Relaxed structures from a DFT study of these cases:
- Sn in place of one Mo atom in the top plane of the stepped Mo(321) surface
- Sn in place of one Mo atom 0.7 Å below the stepped Mo(321) surface
- Sn in place of one Mo atom 2.3 Å below the stepped Mo(321) surface
- Sn in place of one Mo atom 4.0 Å below the stepped Mo(321) surface

They can include metastable forms, forms that only their symmetry keeps from distorting, and reference structures, such as a clean host or a free molecule. Many lattices were held, and may come from another functional. Learned potentials proposed many of the starting structures, and made any amorphous part.

A slab (38 Mo and 1 Sn atoms), relaxed in rev-vdW-DF2 with the first 12 atoms held:
39
Lattice="8.1806 0 0 -3.6358 6.802 0 0 0 23.6" pbc="T T F"
Mo 0.909 1.943 5.5
Mo 3.636 1.943 5.5
Mo 6.363 1.943 5.5
Mo 0 4.373 6.341
Mo 2.727 4.373 6.341
Mo 5.454 4.373 6.341
Mo 0 0 7.183
Mo 2.727 0 7.183
Mo 5.454 0 7.183
Mo -0.909 2.429 8.025
Mo 1.818 2.429 8.025
Mo 4.545 2.429 8.025
Mo -1.851 4.843 8.812
Mo 0.873 4.845 8.81
Mo 3.608 4.84 8.805
Mo 0.878 0.464 9.679
Mo 3.609 0.468 9.685
Mo 6.331 0.466 9.689
Mo -0.014 2.905 10.513
Mo 2.711 2.909 10.527
Mo 5.446 2.91 10.53
Mo -0.907 5.342 11.385
Mo 1.821 5.346 11.37
Mo 4.549 5.341 11.383
Mo 7.288 0.949 12.236
Mo 1.819 0.954 12.224
Mo 4.551 0.967 12.224
Mo 3.616 3.395 13.027
Mo 6.342 3.374 13.024
Mo 0.871 3.394 13.066
Mo -2.749 5.768 13.945
Mo 2.693 5.828 13.903
Mo 0.007 5.858 13.904
Mo -0.023 1.397 14.611
Mo 2.663 1.434 14.619
Mo 5.402 1.483 14.651
Mo 1.76 3.813 15.339
Mo 4.385 3.846 15.361
Sn -1.045 3.917 15.855

A slab (38 Mo and 1 Sn atoms), relaxed in rev-vdW-DF2 with the first 12 atoms held:
39
Lattice="8.1806 0 0 -3.6358 6.802 0 0 0 23.6" pbc="T T F"
Mo 0.909 1.943 5.5
Mo 3.636 1.943 5.5
Mo 6.363 1.943 5.5
Mo 0 4.373 6.341
Mo 2.727 4.373 6.341
Mo 5.454 4.373 6.341
Mo 0 0 7.183
Mo 2.727 0 7.183
Mo 5.454 0 7.183
Mo -0.909 2.429 8.025
Mo 1.818 2.429 8.025
Mo 4.545 2.429 8.025
Mo -1.849 4.848 8.802
Mo 0.879 4.851 8.812
Mo 3.598 4.851 8.814
Mo 0.885 0.463 9.676
Mo 3.611 0.467 9.689
Mo 6.345 0.477 9.689
Mo -0.016 2.916 10.517
Mo 2.708 2.915 10.511
Mo 5.436 2.914 10.518
Mo -0.904 5.34 11.374
Mo 1.82 5.335 11.398
Mo 4.552 5.336 11.369
Mo 7.279 0.947 12.208
Mo 1.81 0.978 12.228
Mo 4.55 0.975 12.212
Mo -1.796 3.368 13.043
Mo 3.632 3.412 13.037
Mo 0.909 3.384 13.066
Mo -2.721 5.796 13.892
Mo -0.033 5.827 13.919
Mo 2.702 5.853 13.938
Mo 2.706 1.41 14.619
Mo 5.333 1.483 14.624
Sn -0.088 1.225 15.258
Mo 1.749 3.761 15.364
Mo -1.011 3.919 15.368
Mo 4.45 3.872 15.368

A slab (38 Mo and 1 Sn atoms), relaxed in rev-vdW-DF2 with the first 12 atoms held:
39
Lattice="8.1806 0 0 -3.6358 6.802 0 0 0 23.6" pbc="T T F"
Mo 0.909 1.943 5.5
Mo 3.636 1.943 5.5
Mo 6.363 1.943 5.5
Mo 0 4.373 6.341
Mo 2.727 4.373 6.341
Mo 5.454 4.373 6.341
Mo 0 0 7.183
Mo 2.727 0 7.183
Mo 5.454 0 7.183
Mo -0.909 2.429 8.025
Mo 1.818 2.429 8.025
Mo 4.545 2.429 8.025
Mo -1.851 4.849 8.81
Mo 0.878 4.848 8.802
Mo 3.601 4.848 8.809
Mo 0.882 0.468 9.673
Mo 3.606 0.461 9.673
Mo 6.34 0.456 9.684
Mo -0.004 2.904 10.537
Mo 2.714 2.905 10.516
Mo 5.417 2.889 10.474
Mo -0.867 5.405 11.344
Mo 1.833 5.346 11.381
Mo 4.554 5.342 11.402
Mo 7.309 0.916 12.21
Mo 1.849 0.95 12.246
Mo 4.568 0.971 12.252
Sn -1.807 3.418 13.059
Mo 0.977 3.394 13.059
Mo 3.59 3.395 13.067
Mo -0.011 5.764 13.996
Mo 2.702 5.824 13.97
Mo -2.781 5.874 13.992
Mo -0.076 1.488 14.635
Mo 2.641 1.406 14.688
Mo 5.319 1.366 14.679
Mo 4.493 3.835 15.365
Mo 1.799 3.818 15.477
Mo -0.719 3.928 15.554

A slab (38 Mo and 1 Sn atoms), relaxed in rev-vdW-DF2 with the first 12 atoms held:
39
Lattice="8.1806 0 0 -3.6358 6.802 0 0 0 23.6" pbc="T T F"
Mo 0.909 1.943 5.5
Mo 3.636 1.943 5.5
Mo 6.363 1.943 5.5
Mo 0 4.373 6.341
Mo 2.727 4.373 6.341
Mo 5.454 4.373 6.341
Mo 0 0 7.183
Mo 2.727 0 7.183
Mo 5.454 0 7.183
Mo -0.909 2.429 8.025
Mo 1.818 2.429 8.025
Mo 4.545 2.429 8.025
Mo -1.854 4.85 8.821
Mo 0.863 4.845 8.807
Mo 3.579 4.826 8.764
Mo 0.911 0.525 9.662
Mo 3.61 0.476 9.68
Mo 6.337 0.455 9.7
Mo 5.459 2.849 10.513
Mo -0.012 2.902 10.534
Mo 2.718 2.923 10.55
Mo -0.849 5.343 11.407
Mo 1.743 5.341 11.397
Sn 4.537 5.333 11.38
Mo 1.816 0.951 12.254
Mo 4.545 0.962 12.263
Mo 7.257 1.019 12.286
Mo 3.607 3.334 13.126
Mo 0.9 3.395 13.1
Mo 6.359 3.399 13.091
Mo 2.691 5.817 13.933
Mo -2.741 5.839 14.012
Mo -0.034 5.819 13.984
Mo 2.657 1.432 14.692
Mo 5.362 1.415 14.702
Mo -0.08 1.453 14.68
Mo -0.98 3.849 15.423
Mo 4.515 3.829 15.435
Mo 1.775 3.867 15.414
